Relaxed structures from a DFT study of these cases:
- an O vacancy near the interface of amorphous Al2O3 on amorphous InGaZnO4
- an O vacancy with added 2 H near the interface of amorphous Al2O3 on amorphous InGaZnO4

They can include metastable forms and reference structures, such as a clean host or a free molecule. Learned potentials proposed many of the starting structures, and made any amorphous part.

A periodic cell (Al52Ga20H2In20O157Zn20, charge +4), relaxed in r2SCAN:
271
Lattice="11 0 0 0 11 0 0 0 25.6374" pbc="T T T"
O 7.537 9.482 0.227
O 0.255 9.925 0.241
Ga 8.302 3.762 0.288
In 2.586 3.944 0.513
O 5.658 7.186 0.65
Zn 3.547 0.529 0.703
Zn 6.984 0.269 0.766
In 9.381 9.106 1.009
Ga 5.689 5.304 1.055
O 8.975 5.319 1.128
In 3.556 7.509 1.121
O 5.825 3.253 1.158
In 10.941 6.156 1.169
O 1.382 7.733 1.168
O 3.838 5.365 1.421
O 9.093 2.667 1.584
Zn 10.988 2.932 1.644
O 0.401 0.996 1.75
O 3.103 2.187 1.732
O 3.25 9.893 1.727
Zn 1.383 9.655 1.858
O 0.927 4.503 2.225
O 5.714 0.314 2.412
O 8.651 10.689 2.372
Ga 5.553 2.154 2.531
O 9.58 7.582 2.523
O 6.37 5.623 2.856
Zn 8.377 5.915 2.904
Ga 10.226 0.39 2.999
O 4.231 7.763 3.135
Zn 8.655 2.978 3.396
Ga 2.717 2.092 3.517
O 0.248 9.794 3.473
In 4.167 9.968 3.587
O 6.974 2.22 3.766
O 0.968 6.784 3.777
O 4.463 2.812 3.905
Zn 4.854 4.814 3.856
Ga 1.321 4.954 3.995
Ga 10.621 8.035 3.977
In 7.258 0.013 4.088
O 9.322 4.513 4.348
Zn 2.793 7.21 4.314
In 5.967 7.423 4.288
O 9.94 1.552 4.398
O 2.833 0.516 4.484
O 1.524 3.081 4.477
O 3.13 5.282 4.637
O 5.904 9.498 4.606
O 7.894 7.016 4.921
Zn 1.402 10.179 5.001
O 2.857 8.936 5.162
Ga 5.73 2.581 5.396
Zn 10.722 3.278 5.404
O 8.667 10.117 5.392
O 6.08 4.417 5.48
O 10.59 8.235 5.79
O 6.621 1.07 5.924
In 8.127 5.147 5.915
O 0.759 4.973 5.983
O 5.013 6.98 6.151
In 9.71 0.61 6.338
In 2.678 4.093 6.418
O 4.181 2.454 6.547
Zn 2.78 0.983 6.61
In 8.569 8.351 6.553
Zn 0.192 6.624 6.734
O 0.701 10.821 6.702
O 9.795 2.639 7.027
In 3.799 8.42 6.953
Zn 5.534 5.461 7.282
O 1.708 2.495 7.394
O 9.262 6.423 7.354
O 4.056 10.57 7.39
O 1.666 7.773 7.626
In 6.26 10.923 7.571
O 7.337 4.467 7.75
O 6.976 8.964 7.822
Ga 0.717 9.368 7.841
O 8.376 0.498 8.026
O 3.939 4.583 8.103
In 8.012 2.596 8.352
Ga 4.365 2.719 8.448
O 6.024 1.869 8.599
O 10.021 9.139 8.613
In 0.216 2.958 8.721
Zn 8.401 5.608 8.957
O 4.082 8.439 9.059
O 5.895 6.213 9.199
O 1.841 9.867 9.337
Ga 3.756 10.382 9.285
O 3.398 1.332 9.5
O 9.39 3.874 9.541
Zn 2.232 7.735 9.589
In 6.206 8.234 9.618
In 9.154 10.906 9.845
O 10.697 1.266 9.87
O 5.575 10.419 9.986
Ga 4.638 5.272 10.128
Ga 9.914 7.975 10.1
O 1.586 3.839 10.158
O 8.267 7.128 10.215
O 4.617 3.435 10.328
O 0.441 7.024 10.329
Zn 1.274 0.314 10.366
Zn 5.889 1.406 10.543
O 7.885 1.486 10.582
O 3.119 6.325 10.729
Ga 2.946 2.725 10.887
O 9.776 9.478 11.278
In 8.991 2.977 11.433
In 1.235 5.436 11.401
O 1.829 1.442 11.723
O 3.411 9.256 11.762
O 5.361 5.783 11.94
Zn 7.463 6.33 11.919
Ga 4.231 7.38 11.974
O 5.926 8.331 11.979
H 0.482 2.502 12.068
Zn 5.133 10.203 12.12
O 5.038 1.133 12.349
O 10.813 3.16 12.389
O 8.259 4.636 12.383
O 3.202 3.299 12.764
Ga 9.836 8.91 13.037
O 8.35 7.77 13.187
Ga 2.704 1.571 13.339
Zn 4.526 4.609 13.335
Ga 2.428 9.113 13.335
O 0.624 5.43 13.392
O 0.636 8.309 13.36
O 3.221 7.26 13.463
O 7.994 1.983 13.578
Ga 6.1 1.831 13.672
Ga 6.732 8.42 13.788
O 6.094 3.643 13.923
Al 7.852 4.051 14.002
O 2.096 10.92 13.96
Al 0.099 3.86 14.104
O 6.341 10.19 14.055
H 0.683 1.369 14.173
O 1.095 2.235 14.319
Al 0.747 6.867 14.445
O 9.659 10.027 14.5
O 9.464 3.694 14.824
In 9.174 1.027 15.022
O 7.523 5.555 14.963
O 3.197 9.086 15.118
O 4.22 5.573 15.228
O 5.796 7.555 15.203
Al 3.689 7.375 15.293
O 5.372 1.389 15.376
O 10.278 7.162 15.393
O 2.009 6.618 15.604
Al 6.165 10.834 15.7
O 3.135 3.283 15.786
O 0.767 4.164 15.842
Al 5.901 5.685 15.806
Al 2.166 10.34 15.787
Al 9.972 8.912 15.918
Al 2.545 4.958 16.026
Al 8.725 6.444 15.973
Al 1.458 2.46 16.197
O 7.795 0.201 16.32
O 8.317 8.22 16.282
O 0.561 9.62 16.342
O 2.308 0.955 16.375
O 10.58 1.841 16.398
Al 4.671 2.703 16.45
Al 9.79 3.495 16.694
O 5.809 4.07 16.728
O 5.553 9.638 16.798
Al 6.653 8.191 16.939
O 8.978 5.085 17.113
O 8.097 2.723 17.202
O 6.746 6.363 17.329
O 3.967 7.525 17.263
Al 7.331 4.285 17.607
O 2.789 10.065 17.653
O 2.526 5.127 17.798
Al 7.889 1.093 17.869
Al 4.232 9.161 17.867
O 4.325 1.913 17.968
O 1.553 2.562 18.072
Al 1.007 9.527 18.106
Al 2.677 0.995 18.211
Al 2.76 6.778 18.353
O 10.332 3.453 18.478
O 1.411 7.872 18.525
O 10.259 9.062 18.611
O 6.472 0.471 18.673
Al 1.215 4.268 18.716
O 6.838 8.465 18.706
O 0.947 0.185 18.826
O 9.368 0.767 18.766
Al 10.92 1.751 18.754
O 0.158 5.681 18.896
Al 7.259 6.743 19.153
O 7.533 4.68 19.31
Al 9.495 4.995 19.26
O 8.996 6.776 19.312
Al 10.742 7.386 19.288
Al 5.13 1.454 19.526
O 4.59 9.254 19.634
Al 9.503 10.245 19.694
Al 6.405 9.9 19.83
O 3.367 0.81 19.915
O 3.483 6.671 19.961
O 5.981 6.328 20.314
O 1.928 4.2 20.382
O 0.495 1.889 20.481
O 6.021 2.749 20.471
O 8.013 10.163 20.539
Al 1.022 0.157 20.753
Al 6.172 4.572 20.803
Al 4.882 7.695 20.771
O 2.08 9.702 20.839
O 5.582 0.284 20.912
O 9.816 4.656 20.973
O 0.142 7.425 21.013
Al 3.788 10.376 21.001
Al 2.985 5.441 21.115
O 10.476 10.36 21.105
Al 1.333 2.969 21.535
O 6.254 8.714 21.451
O 4.417 4.534 21.655
Al 1.677 8.143 21.795
Al 6.619 1.612 21.854
Al 0.091 5.752 21.862
O 3.648 8.254 22.007
O 1.867 6.266 22.198
Al 7.608 9.591 22.171
O 8.278 2.321 22.273
O 7.209 4.84 22.301
Al 8.881 4.167 22.413
O 2.727 2.424 22.527
O 1.039 0.443 22.554
O 0.493 3.978 22.673
O 3.887 10.899 22.797
Al 4.166 3.346 22.945
Al 10.628 10.231 22.898
O 7.004 0.08 23.039
O 9.087 9.068 23.015
O 9.802 5.918 23.113
O 5.62 2.36 23.155
Al 2.501 0.829 23.341
O 0.787 8.84 23.289
O 5.034 6.434 23.573
Al 6.591 5.76 23.697
Al 4.149 7.904 23.653
Al 9.289 7.446 23.776
Al 5.368 10.824 23.791
Al 8.712 1.707 23.894
O 10.025 0.541 24.202
O 9.337 3.533 24.22
O 7.586 7.162 24.206
O 5.363 9.112 24.254
Al 0.12 3.953 24.358
O 4.071 3.477 24.71
O 2.843 8.051 24.806
O 2.156 0.532 25.001
Al 5.723 2.625 25.034
Al 1.052 8.395 25.028
O 6.713 4.624 25.098
O 7.509 1.956 25.201
O 1.013 5.167 25.249
O 10.275 7.658 25.245
Al 6.547 8.211 25.206
O 5.207 0.801 25.286
O 0.628 2.602 25.375
Al 0.449 0.764 25.51

A periodic cell (Al52Ga20H2In20O157Zn20, charge +4), relaxed in r2SCAN:
271
Lattice="11 0 0 0 11 0 0 0 25.6374" pbc="T T T"
O 7.554 9.495 0.214
O 0.26 9.926 0.236
Ga 8.306 3.753 0.301
In 2.584 3.948 0.509
Zn 6.987 0.276 0.731
Zn 3.554 0.542 0.675
O 5.669 7.201 0.659
In 9.387 9.103 1.024
Ga 5.694 5.313 1.056
O 8.966 5.331 1.085
In 3.556 7.503 1.109
O 5.842 3.249 1.164
In 10.935 6.153 1.16
O 1.382 7.731 1.166
O 3.842 5.368 1.4
O 9.089 2.668 1.614
Zn 10.989 2.916 1.636
O 0.406 0.982 1.745
O 3.084 2.186 1.69
O 3.262 9.91 1.718
Zn 1.394 9.656 1.85
O 0.911 4.5 2.207
O 5.768 0.311 2.401
O 8.686 10.673 2.393
O 9.565 7.572 2.526
Ga 5.688 2.152 2.552
O 6.357 5.609 2.862
Zn 8.389 5.85 2.9
Ga 10.259 0.372 3.018
O 4.22 7.747 3.127
Ga 2.773 2.054 3.472
Zn 8.777 2.953 3.477
O 0.264 9.764 3.475
In 4.168 9.937 3.58
O 7.066 2.197 3.813
O 0.941 6.749 3.781
O 4.518 2.756 3.892
Zn 4.859 4.773 3.858
Ga 1.259 4.909 3.997
Ga 10.61 8.014 3.979
In 7.264 10.963 4.074
O 9.301 4.608 4.262
Zn 2.767 7.172 4.264
In 5.948 7.377 4.301
O 1.577 3.049 4.4
O 2.845 0.49 4.475
O 10.024 1.515 4.452
O 3.124 5.25 4.607
O 5.899 9.456 4.589
O 7.849 6.98 4.987
Zn 1.4 10.157 5.009
O 2.835 8.891 5.149
Ga 5.739 2.541 5.412
O 8.653 10.064 5.39
O 6.075 4.372 5.503
Zn 0.066 2.974 5.646
O 10.581 8.191 5.801
O 6.565 0.994 5.912
In 8.169 5.078 5.909
O 0.778 4.91 5.965
O 4.979 6.911 6.166
In 9.665 0.544 6.367
In 2.741 4.116 6.408
In 8.554 8.289 6.549
Zn 2.793 0.962 6.564
O 4.166 2.434 6.578
Zn 0.18 6.554 6.713
O 0.665 10.761 6.707
In 3.742 8.343 6.938
O 9.755 2.583 7.062
O 1.56 2.484 7.186
Zn 5.561 5.411 7.3
O 9.281 6.368 7.369
O 4.019 10.519 7.359
O 1.634 7.695 7.637
In 6.233 10.857 7.561
O 7.355 4.425 7.76
O 6.946 8.893 7.787
Ga 0.677 9.292 7.822
O 8.326 0.427 8.039
O 3.936 4.537 8.139
In 8.022 2.551 8.392
Ga 4.367 2.676 8.49
O 6.017 1.824 8.611
O 9.997 9.078 8.642
In 0.229 2.918 8.742
Zn 8.438 5.558 8.964
O 4.043 8.369 9.04
O 5.856 6.136 9.239
Ga 3.707 10.32 9.232
O 1.812 9.788 9.32
O 3.332 1.284 9.479
O 9.408 3.849 9.575
Zn 2.188 7.664 9.614
In 6.166 8.158 9.556
O 10.717 1.171 9.755
In 9.164 10.845 9.841
O 5.551 10.342 9.908
O 1.624 3.799 10.116
Ga 4.565 5.214 10.145
Ga 9.879 7.922 10.132
O 8.215 7.09 10.221
Zn 1.262 0.233 10.352
O 4.587 3.374 10.37
O 0.392 6.954 10.379
Zn 5.978 1.348 10.521
O 7.959 1.486 10.547
O 3.062 6.259 10.77
Ga 2.924 2.64 10.929
O 9.743 9.422 11.322
In 1.141 5.33 11.443
In 8.978 2.987 11.484
O 1.675 1.434 11.687
O 3.339 9.197 11.712
Zn 7.404 6.295 11.92
Zn 5.039 10.154 11.944
H 0.453 2.638 12.015
O 5.312 5.733 11.982
Ga 4.179 7.309 12.01
O 5.851 8.33 12.081
O 5.312 0.994 12.293
O 10.866 3.388 12.299
O 8.258 4.65 12.426
O 3.113 3.178 12.799
Ga 9.83 8.804 13.075
O 8.332 7.704 13.23
Zn 4.491 4.465 13.349
Ga 2.408 9.106 13.325
Ga 2.197 1.609 13.435
O 0.598 8.322 13.433
O 0.611 5.492 13.486
O 3.165 7.274 13.493
O 8.134 1.992 13.558
Ga 6.227 1.734 13.671
Ga 6.701 8.391 13.813
O 6.115 3.561 13.903
O 1.995 10.863 13.933
Al 7.848 4.049 14.037
Al 0.098 3.912 14.165
O 6.82 10.158 14.252
O 0.763 2.248 14.403
H 8.462 10.037 14.521
Al 0.736 6.914 14.555
O 9.477 9.996 14.565
O 9.458 3.707 14.904
In 9.484 1.24 15.024
O 7.506 5.554 14.988
O 3.244 9.13 15.098
O 4.201 5.582 15.218
O 5.761 7.552 15.227
Al 3.693 7.406 15.301
O 5.502 1.358 15.386
O 10.291 7.223 15.549
O 2.025 6.674 15.684
Al 2.18 10.391 15.718
O 3.126 3.308 15.753
Al 5.872 5.68 15.809
Al 6.387 10.882 15.816
O 0.749 4.241 15.933
Al 8.71 6.476 15.975
Al 2.555 4.985 16.055
Al 1.419 2.497 16.178
O 8.032 0.333 16.339
O 2.312 1.005 16.32
O 8.254 8.22 16.318
Al 9.956 8.905 16.309
O 0.577 9.694 16.286
Al 4.691 2.695 16.376
O 10.615 1.92 16.643
O 5.813 4.066 16.702
Al 9.824 3.602 16.789
O 5.611 9.679 16.801
Al 6.59 8.158 16.955
O 8.983 5.173 17.16
O 8.13 2.837 17.289
O 3.994 7.587 17.276
O 6.698 6.339 17.356
Al 7.306 4.373 17.629
O 2.823 10.133 17.61
O 2.568 5.171 17.824
Al 4.261 9.233 17.849
Al 7.968 1.197 17.895
O 4.363 1.928 17.907
Al 1.082 9.606 18.032
O 1.61 2.61 18.076
Al 2.712 1.067 18.167
Al 2.762 6.838 18.347
O 10.189 9.105 18.347
O 10.382 3.541 18.549
O 1.409 7.962 18.512
O 6.523 0.513 18.617
Al 10.95 1.801 18.704
Al 1.234 4.313 18.717
O 6.811 8.462 18.712
O 0.958 0.207 18.798
O 9.395 0.836 18.834
O 0.185 5.753 18.865
Al 7.264 6.765 19.195
O 7.541 4.77 19.337
Al 9.515 5.069 19.268
O 9.013 6.86 19.328
Al 10.768 7.428 19.262
Al 5.171 1.505 19.474
O 4.596 9.314 19.62
Al 9.516 10.265 19.627
Al 6.42 9.929 19.807
O 3.403 0.875 19.868
O 3.465 6.727 19.962
O 5.967 6.37 20.347
O 6.04 2.799 20.442
O 1.919 4.248 20.389
O 0.522 1.903 20.454
O 8.042 10.145 20.497
Al 1.032 0.175 20.718
Al 6.169 4.613 20.822
Al 4.871 7.745 20.767
O 2.132 9.752 20.828
O 5.619 0.337 20.863
O 9.826 4.723 20.971
O 0.178 7.475 20.978
O 10.521 10.291 21.024
Al 3.818 10.465 20.958
Al 2.986 5.482 21.117
O 6.241 8.769 21.44
Al 1.329 2.994 21.519
O 4.412 4.56 21.656
Al 6.632 1.656 21.836
Al 1.711 8.18 21.786
Al 0.102 5.796 21.861
O 3.647 8.245 22.021
Al 7.619 9.615 22.144
O 1.862 6.293 22.205
O 8.293 2.35 22.256
O 7.219 4.866 22.308
Al 8.902 4.205 22.413
O 1.024 0.449 22.52
O 2.718 2.439 22.515
O 0.474 3.988 22.663
O 3.906 10.939 22.759
Al 4.159 3.36 22.941
Al 10.635 10.228 22.855
O 7.01 0.103 23.006
O 9.094 9.081 22.984
O 5.629 2.392 23.136
O 9.809 5.953 23.107
Al 2.491 0.832 23.311
O 0.798 8.856 23.276
O 5.035 6.44 23.603
Al 6.594 5.769 23.712
Al 4.153 7.91 23.662
Al 9.286 7.469 23.777
Al 5.377 10.838 23.768
Al 8.728 1.728 23.877
O 10.028 0.542 24.172
O 9.34 3.549 24.216
O 7.586 7.18 24.204
O 5.365 9.129 24.249
Al 0.124 3.949 24.354
O 4.071 3.478 24.706
O 2.843 8.067 24.807
O 2.156 0.522 24.971
Al 5.731 2.646 25.026
Al 1.051 8.405 25.022
O 6.705 4.62 25.098
O 7.522 1.965 25.188
O 1.017 5.165 25.239
O 10.278 7.672 25.238
Al 6.549 8.228 25.208
O 5.218 0.814 25.262
O 0.62 2.591 25.363
Al 0.451 0.755 25.496

A periodic cell (Al52Ga20H2In20O157Zn20, charge +4), relaxed in r2SCAN:
271
Lattice="11 0 0 0 11 0 0 0 25.6374" pbc="T T T"
O 7.554 9.5 0.213
O 0.262 9.93 0.247
Ga 8.31 3.764 0.298
In 2.59 3.951 0.512
Zn 6.979 0.282 0.703
Zn 3.554 0.534 0.673
O 5.676 7.211 0.664
Ga 5.699 5.32 1.048
In 9.386 9.103 1.022
O 8.976 5.338 1.096
In 3.563 7.513 1.097
O 5.846 3.254 1.154
In 10.944 6.159 1.167
O 1.387 7.735 1.171
O 3.849 5.374 1.401
O 9.098 2.67 1.599
Zn 10.997 2.921 1.631
O 0.425 0.989 1.746
O 3.104 2.184 1.687
O 3.272 9.895 1.71
Zn 1.401 9.655 1.858
O 0.921 4.5 2.205
O 5.77 0.304 2.383
O 8.707 10.673 2.39
Ga 5.679 2.145 2.529
O 9.573 7.591 2.54
O 6.367 5.608 2.853
Zn 8.409 5.859 2.909
Ga 10.281 0.367 3.011
O 4.225 7.742 3.119
Ga 2.789 2.039 3.471
Zn 8.774 2.95 3.457
O 0.289 9.775 3.502
In 4.179 9.929 3.58
O 7.069 2.179 3.783
Zn 4.856 4.768 3.842
O 0.917 6.738 3.778
O 4.529 2.756 3.88
Ga 1.258 4.901 3.998
Ga 10.62 8.035 3.996
In 7.276 10.959 4.044
Zn 2.745 7.167 4.207
O 9.321 4.589 4.261
In 5.966 7.359 4.262
O 10.036 1.515 4.439
O 1.595 3.046 4.387
O 2.889 0.477 4.458
O 3.127 5.255 4.609
O 5.928 9.438 4.561
O 7.871 6.946 4.956
Zn 1.455 10.217 5.019
O 2.81 8.857 5.135
Ga 5.758 2.53 5.388
O 8.651 10.047 5.374
O 6.097 4.359 5.465
Zn 0.076 2.959 5.624
O 10.569 8.174 5.83
O 6.636 1.015 5.916
In 8.179 5.048 5.901
O 0.777 4.898 5.962
O 5.051 6.883 6.149
In 9.671 0.539 6.328
In 2.756 4.09 6.392
In 8.526 8.26 6.508
O 4.202 2.428 6.563
Zn 0.154 6.52 6.718
O 0.664 10.744 6.726
Zn 2.831 0.953 6.768
In 3.739 8.248 6.891
O 9.745 2.585 7.042
O 1.527 2.497 7.148
O 4.131 10.376 7.241
Zn 5.571 5.37 7.273
O 9.251 6.375 7.421
In 6.278 10.82 7.516
O 1.624 7.628 7.645
O 7.335 4.383 7.726
O 7.005 8.877 7.823
Ga 0.713 9.25 7.807
O 8.374 0.414 8.023
O 3.968 4.522 8.133
In 8.035 2.534 8.385
Ga 4.404 2.648 8.486
O 6.055 1.778 8.654
In 0.208 3 8.7
O 10.06 9.088 8.747
O 3.271 1.16 9.025
Zn 8.31 5.543 8.981
O 4.061 8.274 9.001
Ga 3.757 10.221 9.107
O 5.928 6.084 9.267
O 1.852 9.76 9.275
O 9.379 3.856 9.551
Zn 2.2 7.593 9.622
In 6.164 8.135 9.57
O 10.834 1.234 9.802
In 9.312 10.882 9.776
O 5.527 10.297 9.898
Zn 1.561 0.525 9.988
O 1.635 3.796 10.056
Ga 4.571 5.204 10.142
Ga 9.892 7.766 10.056
O 8.201 7.111 10.263
O 4.566 3.332 10.354
O 0.407 6.889 10.416
Zn 6.122 1.238 10.537
O 8.097 1.423 10.583
O 3.053 6.206 10.781
Ga 2.923 2.842 11.034
O 9.965 9.374 11.447
H 10.925 9.539 11.419
In 9.137 2.978 11.505
In 1.059 5.203 11.531
O 2.364 1.181 11.572
O 3.273 9.124 11.701
Zn 7.328 6.232 11.94
Zn 4.892 10.172 11.906
O 5.286 5.721 11.992
Ga 4.128 7.282 12.027
O 5.787 8.345 12.088
O 5.387 0.96 12.273
O 10.902 3.518 12.323
O 8.169 4.585 12.387
O 2.865 3.415 12.826
O 8.256 7.708 13.199
Ga 1.973 1.601 13.291
Ga 9.803 8.66 13.307
Ga 2.39 9.116 13.337
Zn 4.41 4.49 13.415
O 3.151 7.279 13.541
O 0.6 8.313 13.465
O 8.102 2.007 13.603
O 0.618 5.546 13.574
Ga 6.21 1.731 13.685
Ga 6.627 8.416 13.803
O 6.046 3.559 13.914
O 1.841 10.852 13.905
Al 7.81 4.022 14.023
Al 0.055 3.929 14.107
O 6.844 10.155 14.296
O 0.668 2.219 14.401
Al 0.753 6.932 14.62
H 8.403 10.046 14.553
O 9.432 9.988 14.621
O 9.43 3.727 14.913
In 9.473 1.269 15.042
O 7.476 5.555 14.974
O 3.22 9.177 15.096
O 4.172 5.597 15.246
O 5.728 7.564 15.236
Al 3.683 7.438 15.332
O 5.492 1.354 15.398
O 10.239 7.282 15.506
Al 2.115 10.417 15.692
O 3.111 3.317 15.755
Al 5.851 5.676 15.812
O 2.018 6.711 15.769
Al 6.389 10.894 15.848
O 0.731 4.234 15.937
Al 8.675 6.484 15.97
Al 2.532 4.989 16.069
Al 1.403 2.504 16.168
O 2.288 1.013 16.314
O 8.218 8.219 16.343
O 0.543 9.701 16.302
O 8.035 0.34 16.37
Al 4.675 2.698 16.372
Al 9.901 8.946 16.366
O 10.604 1.93 16.666
O 5.801 4.066 16.706
Al 9.831 3.631 16.778
O 5.593 9.691 16.815
Al 6.55 8.158 16.967
O 8.975 5.196 17.159
O 8.127 2.855 17.296
O 3.986 7.615 17.289
O 6.676 6.339 17.357
Al 7.296 4.384 17.629
O 2.8 10.153 17.621
O 2.561 5.175 17.838
Al 7.96 1.222 17.912
O 4.349 1.93 17.905
Al 4.239 9.262 17.861
Al 1.071 9.622 18.038
O 1.602 2.617 18.079
Al 2.696 1.077 18.163
Al 2.739 6.852 18.34
O 10.158 9.123 18.352
O 1.388 7.98 18.523
O 6.512 0.527 18.62
O 10.377 3.562 18.55
Al 10.938 1.819 18.701
Al 1.223 4.32 18.721
O 6.788 8.464 18.723
O 0.933 0.217 18.807
O 9.38 0.863 18.859
O 0.179 5.77 18.871
Al 7.253 6.771 19.201
O 7.533 4.784 19.338
Al 9.508 5.082 19.27
O 9.002 6.872 19.337
Al 10.754 7.44 19.274
Al 5.157 1.517 19.474
O 4.582 9.333 19.627
Al 9.504 10.289 19.637
Al 6.408 9.94 19.811
O 3.388 0.89 19.871
O 3.452 6.743 19.955
O 6.033 2.81 20.441
O 1.911 4.259 20.393
O 5.956 6.379 20.353
O 0.511 1.917 20.457
O 8.03 10.153 20.5
Al 1.021 0.189 20.72
Al 6.162 4.623 20.822
Al 4.859 7.757 20.761
O 2.122 9.764 20.835
O 5.608 0.351 20.865
O 9.82 4.734 20.973
O 0.166 7.488 20.989
O 10.512 10.302 21.031
Al 3.805 10.482 20.957
Al 2.979 5.495 21.111
O 6.229 8.779 21.445
Al 1.324 3.004 21.521
O 4.404 4.573 21.656
Al 6.627 1.666 21.834
Al 1.704 8.19 21.789
Al 0.096 5.803 21.863
O 3.638 8.246 22.021
Al 7.611 9.62 22.146
O 1.855 6.302 22.204
O 8.29 2.357 22.257
O 7.215 4.873 22.307
Al 8.899 4.213 22.413
O 1.014 0.463 22.524
O 2.713 2.449 22.519
O 0.469 3.996 22.665
O 3.897 10.945 22.758
Al 4.154 3.373 22.939
Al 10.629 10.237 22.859
O 7.003 0.109 23.006
O 9.088 9.089 22.987
O 5.625 2.404 23.132
O 9.805 5.958 23.111
Al 2.485 0.842 23.311
O 0.793 8.867 23.281
O 5.034 6.446 23.619
Al 6.595 5.779 23.71
Al 4.149 7.915 23.658
Al 9.286 7.477 23.777
Al 5.37 10.842 23.76
Al 8.729 1.735 23.878
O 10.025 0.546 24.18
O 9.34 3.555 24.219
O 7.585 7.19 24.202
O 5.359 9.136 24.25
Al 0.126 3.955 24.356
O 4.073 3.49 24.704
O 2.838 8.071 24.803
O 2.156 0.521 24.97
Al 5.728 2.651 25.019
Al 1.05 8.413 25.024
O 6.715 4.634 25.099
O 7.518 1.97 25.183
O 1.02 5.169 25.243
O 10.279 7.676 25.241
Al 6.547 8.235 25.204
O 5.213 0.82 25.253
O 0.624 2.593 25.36
Al 0.453 0.758 25.497
